Relaxed crystal structures

ZnVO3 (Cmcm), relaxed in r2SCAN:
{"group": "Cmcm", "cell": {"a": 5.263, "b": 10.138, "c": 5.212}, "sites": [["Zn", "4c", 0, 0.0779, 0.25], ["V", "4c", 0, 0.4284, 0.25], ["O", "4c", 0, 0.2657, 0.25], ["O", "8e", 0.264, 0, 0]]}

CuVO3 (Cmcm), relaxed in r2SCAN:
{"group": "Cmcm", "cell": {"a": 5.321, "b": 10.074, "c": 5.167}, "sites": [["Cu", "4c", 0, 0.0927, 0.25], ["V", "4c", 0, 0.4395, 0.25], ["O", "4c", 0, 0.2774, 0.25], ["O", "8e", 0.2709, 0, 0]]}

CuVO3 (Cmcm), relaxed in r2SCAN:
{"group": "Cmcm", "cell": {"a": 5.274, "b": 9.88, "c": 5.248}, "sites": [["Cu", "4c", 0, 0.0505, 0.25], ["V", "4c", 0, 0.4231, 0.25], ["O", "4c", 0, 0.2594, 0.25], ["O", "8e", 0.2623, 0, 0]]}

PdVO3 (Cmcm), relaxed in r2SCAN:
{"group": "Cmcm", "cell": {"a": 5.499, "b": 10.638, "c": 5.424}, "sites": [["Pd", "4c", 0, 0.029, 0.25], ["V", "4c", 0, 0.4259, 0.25], ["O", "4c", 0, 0.2769, 0.25], ["O", "8e", 0.2732, 0, 0]]}

NiVO3 (I4mm), relaxed in r2SCAN:
{"group": "I4mm", "cell": {"a": 3.764, "c": 9.582}, "sites": [["Ni", "2a", 0, 0, 0.0766], ["V", "2a", 0, 0, 0.4449], ["O", "2a", 0, 0, 0.2756], ["O", "4b", 0, 0.5, 0.0115]]}

CoVO3 (Cmcm), relaxed in r2SCAN:
{"group": "Cmcm", "cell": {"a": 5.313, "b": 9.954, "c": 5.243}, "sites": [["Co", "4c", 0, 0.0703, 0.25], ["V", "4c", 0, 0.4275, 0.25], ["O", "4c", 0, 0.2614, 0.25], ["O", "8e", 0.2654, 0, 0]]}

NiVO3 (C2/m), relaxed in r2SCAN:
{"group": "C2/m", "cell": {"a": 10.229, "b": 3.815, "c": 7.37, "beta": 110.43}, "sites": [["Ni", "4i", 0.3017, 0, 0.6511], ["V", "4i", 0.3298, 0, 0.1619], ["O", "4i", 0.5, 0, 0.2346], ["O", "4i", 0.2327, 0, 0.8831], ["O", "4i", 0.2542, 0, 0.3617]]}

CdVO3 (Cmcm), relaxed in r2SCAN:
{"group": "Cmcm", "cell": {"a": 5.521, "b": 11.033, "c": 5.304}, "sites": [["Cd", "4c", 0, 0.0946, 0.25], ["V", "4c", 0, 0.437, 0.25], ["O", "4c", 0, 0.287, 0.25], ["O", "8e", 0.2769, 0, 0]]}

ZnVO3 (I4mm), relaxed in r2SCAN:
{"group": "I4mm", "cell": {"a": 3.707, "c": 10.126}, "sites": [["Zn", "2a", 0, 0, 0.083], ["V", "2a", 0, 0, 0.4339], ["O", "2a", 0, 0, 0.2726], ["O", "4b", 0, 0.5, 0.0005]]}

InVO3 (Pmmn), relaxed in r2SCAN:
{"group": "Pmmn", "origin": 2, "cell": {"a": 5.28, "b": 5.472, "c": 12.454}, "sites": [["In", "2a", 0.25, 0.25, 0.1466], ["In", "2b", 0.25, 0.75, 0.6532], ["V", "2a", 0.25, 0.25, 0.8467], ["V", "2b", 0.25, 0.75, 0.2658], ["O", "2a", 0.25, 0.25, 0.9812], ["O", "2b", 0.25, 0.75, 0.3942], ["O", "8g", 0.0004, 0.5218, 0.2072]]}

ZnVO3 (Cmcm), relaxed in PBEsol:
{"group": "Cmcm", "cell": {"a": 5.274, "b": 10.13, "c": 5.171}, "sites": [["Zn", "4c", 0, 0.0797, 0.25], ["V", "4c", 0, 0.4299, 0.25], ["O", "4c", 0, 0.267, 0.25], ["O", "8e", 0.2631, 0, 0]]}
